Relaxed structures: Y5Au2Sb

One point defect at a time was put into Y5Au2Sb: Sb vacancy; Y interstitial. The perfect cell has 32 atoms. Its lattice was held, and the atoms relaxed.

Y5Au2Sb (I4/mcm), relaxed in r2SCAN+D3(BJ):
{"group": "I4/mcm", "cell": {"a": 8.028, "c": 12.961}, "sites": [["Au", "8h", 0.1368, 0.3632, 0.5], ["Sb", "4a", 0, 0, 0.25], ["Y", "4c", 0, 0, 0], ["Y", "16l", 0.1561, 0.3439, 0.1423]]}

A neutral Sb vacancy in Y5Au2Sb (I4/mcm), 32-atom cell, relaxed in r2SCAN:
{"group": "P422", "cell": {"a": 8.072, "c": 13.056}, "sites": [["Au", "8p", 0.1354, 0.3606, 0.2525], ["Sb", "1a", 0, 0, 0], ["Sb", "1c", 0.5, 0.5, 0], ["Sb", "1d", 0.5, 0.5, 0.5], ["Y", "2g", 0, 0, 0.2489], ["Y", "2h", 0.5, 0.5, 0.2504], ["Y", "8p", 0.1561, 0.3441, 0.8904], ["Y", "8p", 0.1593, 0.3474, 0.609]]}

A neutral Sb vacancy in Y5Au2Sb (I4/mcm), 32-atom cell, relaxed in PBEsol:
{"group": "P422", "cell": {"a": 7.974, "c": 12.9}, "sites": [["Au", "8p", 0.1339, 0.3622, 0.2525], ["Sb", "1a", 0, 0, 0], ["Sb", "1c", 0.5, 0.5, 0], ["Sb", "1d", 0.5, 0.5, 0.5], ["Y", "2g", 0, 0, 0.2491], ["Y", "2h", 0.5, 0.5, 0.2506], ["Y", "8p", 0.157, 0.3431, 0.8917], ["Y", "8p", 0.1599, 0.3464, 0.6077]]}

A neutral Sb vacancy in Y5Au2Sb (I4/mcm), 32-atom cell, relaxed in r2SCAN+D3(BJ):
{"group": "P422", "cell": {"a": 8.028, "c": 12.961}, "sites": [["Au", "8p", 0.1354, 0.3606, 0.2527], ["Sb", "1a", 0, 0, 0], ["Sb", "1c", 0.5, 0.5, 0], ["Sb", "1d", 0.5, 0.5, 0.5], ["Y", "2g", 0, 0, 0.2501], ["Y", "2h", 0.5, 0.5, 0.2506], ["Y", "8p", 0.156, 0.3439, 0.891], ["Y", "8p", 0.159, 0.347, 0.6079]]}

A neutral Y interstitial in Y5Au2Sb (I4/mcm), 32-atom cell, relaxed in r2SCAN:
33
Lattice="0 8.0722 0 8.0722 0 0 0 0 -13.0561" pbc="T T T"
Au 1.077 2.912 -12.989
Y 3.942 3.976 -12.963
Au 6.948 5.113 -12.989
Au 2.886 6.922 -13.048
Y 8.012 7.978 -12.963
Au 5.044 1.008 -12.845
Y 2.657 1.187 -11.159
Y 1.248 5.284 -11.247
Y 5.223 6.693 -11.159
Y 6.812 2.776 -11.083
Sb 4.004 4.024 -9.807
Sb 8.06 8.04 -9.807
Y 5.246 1.21 -8.543
Y 1.381 2.909 -8.392
Y 6.945 5.417 -8.392
Y 2.596 6.632 -8.373
Au 6.958 2.922 -6.867
Au 2.944 0.995 -6.798
Au 5.031 6.98 -6.798
Y 0.018 0.243 -6.636
Y 4.279 4.055 -6.636
Au 1.024 5.061 -6.287
Y 1.945 2.59 -4.777
Y 6.627 5.981 -4.777
Y 5.11 1.074 -4.725
Y 2.72 6.756 -4.688
Y 7.329 3.293 -4.166
Sb 8.056 0.259 -3.297
Sb 4.295 4.02 -3.297
Y 1.202 5.238 -1.825
Y 2.701 1.211 -1.733
Y 5.247 6.737 -1.733
Y 6.626 2.589 -1.456

A neutral Y interstitial in Y5Au2Sb (I4/mcm), 32-atom cell, relaxed in PBEsol:
33
Lattice="0 7.9741 0 7.9741 0 0 0 0 -12.8999" pbc="T T T"
Au 2.868 6.855 -12.887
Au 1.051 2.892 -12.848
Y 3.892 3.944 -12.82
Au 6.879 5.039 -12.848
Y 7.931 7.879 -12.82
Au 4.97 0.983 -12.662
Y 1.236 5.223 -11.104
Y 2.611 1.187 -11
Y 5.174 6.598 -11
Y 6.723 2.736 -10.942
Sb 3.963 3.972 -9.69
Sb 7.959 7.95 -9.69
Y 5.187 1.2 -8.467
Y 1.366 2.874 -8.303
Y 6.861 5.353 -8.303
Y 2.535 6.522 -8.297
Au 6.871 2.884 -6.776
Au 2.907 0.963 -6.743
Au 4.95 6.894 -6.743
Y 0.013 0.226 -6.539
Y 4.213 4 -6.539
Au 0.996 4.983 -6.195
Y 5.059 1.072 -4.654
Y 1.938 2.538 -4.711
Y 6.525 5.925 -4.711
Y 2.692 6.679 -4.62
Y 7.257 3.27 -4.091
Sb 0.002 0.253 -3.246
Sb 4.24 3.989 -3.246
Y 1.199 5.186 -1.844
Y 2.679 1.216 -1.725
Y 5.203 6.666 -1.725
Y 6.514 2.527 -1.449

A neutral Y interstitial in Y5Au2Sb (I4/mcm), 32-atom cell, relaxed in r2SCAN+D3(BJ):
33
Lattice="0 8.0281 0 8.0281 0 0 0 0 -12.9607" pbc="T T T"
Au 2.875 6.889 -12.956
Au 1.074 2.899 -12.895
Y 3.924 3.962 -12.874
Au 6.913 5.088 -12.895
Y 7.976 7.938 -12.874
Au 5.02 1.006 -12.745
Y 1.244 5.258 -11.158
Y 2.644 1.185 -11.065
Y 5.199 6.658 -11.065
Y 6.777 2.763 -10.993
Sb 3.984 4.002 -9.736
Sb 8.016 7.998 -9.736
Y 5.217 1.203 -8.494
Y 1.368 2.89 -8.341
Y 6.904 5.382 -8.341
Y 2.576 6.59 -8.322
Au 2.926 0.989 -6.755
Au 6.914 2.9 -6.82
Au 5.003 6.94 -6.755
Y 0.015 0.229 -6.581
Y 4.243 4.029 -6.581
Au 1.018 5.032 -6.235
Y 5.084 1.07 -4.682
Y 1.925 2.569 -4.732
Y 6.583 5.939 -4.732
Y 2.709 6.723 -4.639
Y 7.289 3.275 -4.13
Sb 8.015 0.248 -3.267
Sb 4.262 4.001 -3.267
Y 1.198 5.212 -1.832
Y 2.695 1.213 -1.73
Y 5.227 6.709 -1.73
Y 6.59 2.576 -1.455
